Relaxed structures: P63/mcm Y5Ge3(0001) on P63/mmc Pt2B(0001)

1 cell of Y5Ge3(0001) on 9 of Pt2B(0001), with [2-1-10] along [11-20]; the film is strained by +3.5% and +3.5% in the plane and −2.3% along its normal. The learned potential PET-MAD placed the film on the substrate, for up to three pairs of terminations. DFT then relaxed up to 6 Å on each side of the interface, with the rest of the substrate held and the rest of the film rigid, and the same atoms of each slab alone.

The interface (27 B, 12 Ge, 54 Pt and 20 Y atoms), relaxed in r2SCAN+rVV10:
113
Lattice="8.7698 0 0 -4.3849 7.5949 0 0 0 40.32" pbc="T T F"
Pt 0.002 1.683 7.359
Pt 2.925 1.683 7.359
Pt 5.849 1.683 7.359
Pt -1.46 4.215 7.359
Pt 1.464 4.215 7.359
Pt 4.387 4.215 7.359
Pt -2.921 6.746 7.359
Pt 0.002 6.746 7.359
Pt 2.925 6.746 7.359
B 1.467 0.843 8.701
B 4.39 0.843 8.701
B 7.313 0.843 8.701
B 0.005 3.375 8.701
B 2.928 3.375 8.701
B 5.851 3.375 8.701
B -1.457 5.906 8.701
B 1.467 5.906 8.701
B 4.39 5.906 8.701
Pt 0.003 1.691 10.154
Pt 2.927 1.691 10.154
Pt 5.85 1.691 10.154
Pt -1.458 4.222 10.154
Pt 1.465 4.222 10.154
Pt 4.388 4.222 10.154
Pt -2.92 6.754 10.154
Pt 0.004 6.754 10.154
Pt 2.927 6.754 10.154
Pt 1.462 0.844 12.528
Pt 4.385 0.844 12.528
Pt 7.308 0.844 12.528
Pt 0 3.375 12.528
Pt 2.923 3.375 12.528
Pt 5.846 3.375 12.528
Pt -1.462 5.907 12.528
Pt 1.462 5.907 12.528
Pt 4.385 5.907 12.528
B 0 1.688 13.915
B 2.923 1.688 13.915
B 5.847 1.688 13.915
B -1.462 4.219 13.915
B 1.462 4.219 13.915
B 4.385 4.219 13.915
B -2.923 6.751 13.915
B 0 6.751 13.915
B 2.923 6.751 13.915
Pt 1.462 0.844 15.301
Pt 4.385 0.844 15.301
Pt 7.308 0.844 15.301
Pt 0 3.375 15.301
Pt 2.923 3.375 15.301
Pt 5.846 3.375 15.301
Pt -1.462 5.907 15.301
Pt 1.462 5.907 15.301
Pt 4.385 5.907 15.301
Pt 2.694 1.748 17.485
Pt 5.891 1.666 17.544
B -1.251 5.823 17.464
Pt 0.506 6.843 17.474
Pt 1.267 4.085 17.668
Pt -3.146 6.614 17.675
Pt 4.308 3.989 17.852
Pt -1.576 3.874 18.085
Pt -0.011 1.521 18.344
Pt 2.985 6.192 18.705
B 1.775 0.614 18.992
B 7.014 0.683 18.999
B 3.24 2.822 19.25
B 0.152 3.418 19.401
B 4.863 5.531 19.413
Pt 3.906 0.814 19.635
B 5.61 3.759 19.552
Pt -0.283 5.543 19.648
B 1.279 7.114 19.575
Pt 6.206 2.013 20.512
Pt 2.03 3.974 20.47
Pt -2.537 6.82 20.551
B 2.684 5.879 20.787
Pt 0.253 2.071 21.152
Pt 4.781 4.603 21.399
Pt 0.975 6.925 21.674
Pt 3.782 7.279 21.716
Y 3.363 1.916 22.003
Y -1.093 4.398 21.97
Y 2.354 5.09 23.532
Y 6.651 1.186 23.671
Ge 0.74 2.386 23.679
Y -3.206 6.836 23.754
Ge 5.102 3.825 23.898
Ge -0.168 6.9 23.958
Y 3.272 1.87 25.305
Y -0.967 4.313 25.298
Y 0.007 1.129 26.924
Ge 6.002 2.26 26.914
Ge 1.619 3.907 26.923
Y 4.414 5.024 26.878
Ge -2.016 6.883 26.933
Y 1.181 6.892 26.866
Y 3.331 1.819 28.502
Y -1.053 4.35 28.503
Y 6.617 1.194 30.034
Y 2.231 4.973 30.035
Y -3.236 6.881 30.035
Ge 0.64 2.213 30.061
Ge 5.025 3.955 30.06
Ge -0.045 6.88 30.056
Y 3.329 1.815 31.8
Y -1.059 4.349 31.801
Ge 6.093 2.089 32.941
Ge 1.708 4.072 32.94
Ge -2.203 6.88 32.944
Y 0.136 1.353 33.003
Y 4.518 4.82 33.005
Y 0.949 6.878 32.997

The strained slab of P63/mcm Y5Ge3(0001) alone (12 Ge and 20 Y atoms), relaxed in r2SCAN+rVV10:
32
Lattice="8.7698 0 0 -4.3849 7.5949 0 0 0 24" pbc="T T F"
Y 3.364 1.832 6.577
Y -1.076 4.395 6.577
Ge 0.68 2.31 7.922
Ge 5.06 3.949 7.936
Ge -0.09 6.923 7.936
Y 6.614 1.284 8.324
Y 2.215 4.969 8.349
Y -3.176 6.935 8.323
Y 3.355 1.864 9.673
Y -1.043 4.405 9.673
Ge 6.036 2.275 11.233
Ge 1.658 4.005 11.245
Ge -2.03 6.931 11.233
Y 0.05 1.22 11.309
Y 4.437 5.048 11.323
Y 1.171 6.933 11.324
Y 3.343 1.863 12.842
Y -1.042 4.394 12.843
Y 6.628 1.238 14.374
Ge 0.652 2.257 14.4
Ge 5.036 4 14.4
Y 2.243 5.017 14.374
Y -3.224 6.925 14.375
Ge -0.033 6.924 14.396
Y 3.341 1.859 16.14
Y -1.048 4.393 16.141
Y 0.147 1.397 17.343
Ge 6.105 2.133 17.281
Ge 1.72 4.116 17.28
Y 4.53 4.864 17.345
Ge -2.192 6.924 17.283
Y 0.96 6.922 17.337

The interface (27 B, 12 Ge, 54 Pt and 20 Y atoms), relaxed in r2SCAN+rVV10:
113
Lattice="8.7698 0 0 -4.3849 7.5949 0 0 0 40.32" pbc="T T F"
Pt 0.002 1.683 7.263
Pt 2.925 1.683 7.263
Pt 5.849 1.683 7.263
Pt -1.46 4.215 7.263
Pt 1.464 4.215 7.263
Pt 4.387 4.215 7.263
Pt -2.921 6.746 7.263
Pt 0.002 6.746 7.263
Pt 2.925 6.746 7.263
B 1.467 0.843 8.605
B 4.39 0.843 8.605
B 7.313 0.843 8.605
B 0.005 3.375 8.605
B 2.928 3.375 8.605
B 5.851 3.375 8.605
B -1.457 5.906 8.605
B 1.467 5.906 8.605
B 4.39 5.906 8.605
Pt 0.003 1.691 10.058
Pt 2.927 1.691 10.058
Pt 5.85 1.691 10.058
Pt -1.458 4.222 10.058
Pt 1.465 4.222 10.058
Pt 4.388 4.222 10.058
Pt -2.92 6.754 10.058
Pt 0.004 6.754 10.058
Pt 2.927 6.754 10.058
Pt 1.462 0.844 12.432
Pt 4.385 0.844 12.432
Pt 7.308 0.844 12.432
Pt 0 3.375 12.432
Pt 2.923 3.375 12.432
Pt 5.846 3.375 12.432
Pt -1.462 5.907 12.432
Pt 1.462 5.907 12.432
Pt 4.385 5.907 12.432
B 0 1.688 13.818
B 2.923 1.688 13.818
B 5.847 1.688 13.818
B -1.462 4.219 13.818
B 1.462 4.219 13.818
B 4.385 4.219 13.818
B -2.923 6.751 13.818
B 0 6.751 13.818
B 2.923 6.751 13.818
Pt 1.462 0.844 15.205
Pt 4.385 0.844 15.205
Pt 7.308 0.844 15.205
Pt 0 3.375 15.205
Pt 2.923 3.375 15.205
Pt 5.846 3.375 15.205
Pt -1.462 5.907 15.205
Pt 1.462 5.907 15.205
Pt 4.385 5.907 15.205
Pt 2.96 1.632 17.544
Pt 5.903 1.684 17.546
Pt 0.1 6.699 17.547
Pt 0.013 1.668 17.632
Pt 1.543 4.13 17.632
Pt -1.358 4.215 17.645
Pt 4.429 4.171 17.599
Pt -2.825 6.704 17.597
Pt 2.997 6.742 17.589
B 1.439 0.805 18.865
B 4.434 0.81 18.854
B 5.919 3.42 18.877
B 1.569 5.828 18.855
B 4.437 5.88 18.858
B 7.288 0.831 18.96
B 0.049 3.349 18.99
B 2.994 3.285 18.964
B -1.371 5.93 18.968
Pt 2.923 1.477 20.284
Pt 5.753 1.798 20.278
Pt 0.226 6.749 20.276
Pt -0.055 1.689 20.429
Pt 1.537 4.106 20.428
Pt 4.458 4.244 20.36
Pt -1.355 4.271 20.442
Pt -2.943 6.742 20.36
Pt 2.996 6.688 20.358
Ge 1.125 0.829 22.502
Ge 6.045 3.667 22.494
Ge 1.654 5.596 22.483
Y 6.638 0.802 22.662
Y 3.322 2.767 22.66
Y -1.105 6.545 22.656
Y 0.022 3.372 23.339
Y 4.409 5.889 23.3
Y 2.174 0.84 25.402
Ge 7.816 0.837 25.418
Y 5.527 2.764 25.407
Ge 2.695 3.789 25.412
Ge -1.688 5.464 25.392
Y 1.123 6.495 25.398
Y 0.015 3.362 26.894
Y 4.401 5.893 26.895
Y 6.553 0.829 28.401
Y 3.325 2.693 28.405
Y -1.061 6.559 28.404
Ge 1.016 0.829 28.472
Ge 6.098 3.763 28.475
Ge 1.712 5.491 28.472
Y 0.016 3.355 30.022
Y 4.402 5.894 30.023
Y 2.231 0.83 31.439
Y 5.484 2.709 31.438
Y 1.1 6.547 31.434
Ge 7.928 0.827 31.756
Ge 2.638 3.88 31.75
Ge -1.745 5.37 31.753
Y 0.014 3.364 33.085
Y 4.397 5.889 33.085

The strained slab of P63/mcm Y5Ge3(0001) alone (12 Ge and 20 Y atoms), relaxed in r2SCAN+rVV10:
32
Lattice="8.7698 0 0 -4.3849 7.5949 0 0 0 24" pbc="T T F"
Y -1.147 6.431 6.639
Ge 1.122 0.835 6.658
Y 6.702 0.837 6.652
Y 3.239 2.837 6.652
Ge 6.032 3.675 6.675
Ge 1.642 5.598 6.658
Y 0.012 3.368 7.8
Y 4.39 5.902 7.8
Y 2.215 0.835 9.59
Ge 7.804 0.838 9.615
Y 5.484 2.727 9.605
Ge 2.688 3.791 9.614
Ge -1.698 5.477 9.603
Y 1.095 6.545 9.589
Y 0.006 3.367 11.163
Y 4.391 5.897 11.164
Ge 1.007 0.834 12.741
Y 6.544 0.834 12.671
Y 3.315 2.698 12.674
Ge 6.088 3.768 12.744
Ge 1.703 5.496 12.741
Y -1.071 6.563 12.673
Y 0.007 3.36 14.291
Y 4.393 5.899 14.292
Y 2.222 0.835 15.708
Y 5.475 2.714 15.707
Y 1.09 6.552 15.703
Ge 7.919 0.832 16.025
Ge 2.629 3.885 16.019
Ge -1.755 5.375 16.023
Y 0.004 3.369 17.354
Y 4.388 5.894 17.354

The interface (27 B, 12 Ge, 54 Pt and 20 Y atoms), relaxed in r2SCAN+rVV10:
113
Lattice="8.7698 0 0 -4.3849 7.5949 0 0 0 40.32" pbc="T T F"
Pt 0.002 1.683 6.908
Pt 2.925 1.683 6.908
Pt 5.849 1.683 6.908
Pt -1.46 4.215 6.908
Pt 1.464 4.215 6.908
Pt 4.387 4.215 6.908
Pt -2.921 6.746 6.908
Pt 0.002 6.746 6.908
Pt 2.925 6.746 6.908
B 1.467 0.843 8.25
B 4.39 0.843 8.25
B 7.313 0.843 8.25
B 0.005 3.375 8.25
B 2.928 3.375 8.25
B 5.851 3.375 8.25
B -1.457 5.906 8.25
B 1.467 5.906 8.25
B 4.39 5.906 8.25
Pt 0.003 1.691 9.703
Pt 2.927 1.691 9.703
Pt 5.85 1.691 9.703
Pt -1.458 4.222 9.703
Pt 1.465 4.222 9.703
Pt 4.388 4.222 9.703
Pt -2.92 6.754 9.703
Pt 0.004 6.754 9.703
Pt 2.927 6.754 9.703
Pt 1.462 0.844 12.077
Pt 4.385 0.844 12.077
Pt 7.308 0.844 12.077
Pt 0 3.375 12.077
Pt 2.923 3.375 12.077
Pt 5.846 3.375 12.077
Pt -1.462 5.907 12.077
Pt 1.462 5.907 12.077
Pt 4.385 5.907 12.077
B 0 1.688 13.463
B 2.923 1.688 13.463
B 5.847 1.688 13.463
B -1.462 4.219 13.463
B 1.462 4.219 13.463
B 4.385 4.219 13.463
B -2.923 6.751 13.463
B 0 6.751 13.463
B 2.923 6.751 13.463
Pt 1.462 0.844 14.85
Pt 4.385 0.844 14.85
Pt 7.308 0.844 14.85
Pt 0 3.375 14.85
Pt 2.923 3.375 14.85
Pt 5.846 3.375 14.85
Pt -1.462 5.907 14.85
Pt 1.462 5.907 14.85
Pt 4.385 5.907 14.85
B 7.389 0.821 17.037
Pt 5.694 1.923 17.05
Pt 3.077 6.401 17.132
Pt 0.366 1.759 17.187
Pt 4.353 4.139 17.211
Pt -0.021 6.611 17.152
Pt -1.453 4.081 17.373
Pt 1.477 4.19 17.42
Pt -2.884 6.757 17.426
Pt 3.115 1.527 17.516
B -1.451 5.78 18.576
B 4.427 5.865 18.625
B -0.063 3.33 18.742
B 2.857 3.264 18.74
B 5.794 3.335 18.726
B 1.351 5.845 18.716
B 1.446 0.808 18.824
Pt 6.32 0.251 18.925
B 4.383 1.147 19.252
Pt -0.196 1.561 19.923
Pt 4.203 4.313 19.966
Pt -0.224 6.737 19.996
Pt -1.478 4.237 20.22
Pt 1.393 4.214 20.223
Pt -3.068 6.725 20.265
Pt 2.703 1.681 20.372
Pt 5.695 2.107 20.696
Y 2.866 6.687 21.134
Y -0.428 2.329 22.616
Y 5.088 4.155 22.711
Y -0.514 6.004 22.675
Ge 1.957 4.252 22.771
Ge -3.339 7.171 22.796
Ge 5.625 1.091 23.019
Y 2.858 1.648 23.959
Y 2.893 6.67 24.286
Ge 0.237 1.202 25.821
Y 6.184 2.268 25.813
Y 0.634 4.146 25.777
Ge 3.839 4.121 25.82
Y -2.587 6.02 25.803
Ge 0.167 7.109 25.815
Y 2.871 1.607 27.384
Y 2.872 6.67 27.385
Ge 5.6 1.191 28.944
Y -0.43 2.257 28.903
Y 5.089 4.142 28.903
Ge 1.872 4.18 28.946
Y -0.426 6.014 28.901
Ge -3.236 7.052 28.944
Y 2.873 1.606 30.394
Y 2.869 6.664 30.739
Y 6.202 2.183 31.859
Y 0.703 4.202 31.855
Y -2.68 6.031 31.856
Ge 0.318 1.264 32.016
Ge 3.859 3.991 32.014
Ge 0.062 7.159 32.019
Y 2.87 1.61 33.434

The strained slab of P63/mcm Y5Ge3(0001) alone (12 Ge and 20 Y atoms), relaxed in r2SCAN+rVV10:
32
Lattice="8.7698 0 0 -4.3849 7.5949 0 0 0 25.6" pbc="T T F"
Y 2.878 6.688 6.68
Ge 5.708 1.165 8.073
Ge 1.868 4.301 8.094
Ge -3.322 7.012 8.084
Y -0.329 2.229 8.309
Y 4.997 4.109 8.314
Y -0.42 6.146 8.328
Y 2.872 1.631 9.5
Y 2.88 6.695 9.769
Ge 0.222 1.239 11.22
Ge 3.864 4.13 11.215
Ge 0.145 7.105 11.222
Y 6.171 2.262 11.265
Y 0.676 4.163 11.269
Y -2.615 6.047 11.265
Y 2.872 1.632 12.807
Y 2.873 6.695 12.808
Y -0.428 2.282 14.326
Y 5.09 4.167 14.326
Y -0.424 6.04 14.324
Ge 5.601 1.216 14.367
Ge 1.874 4.205 14.369
Ge -3.235 7.077 14.367
Y 2.874 1.631 15.817
Y 2.87 6.689 16.162
Y 6.203 2.208 17.282
Y 0.704 4.227 17.278
Y -2.679 6.056 17.279
Ge 0.32 1.289 17.439
Ge 3.86 4.016 17.437
Ge 0.063 7.184 17.442
Y 2.872 1.635 18.858
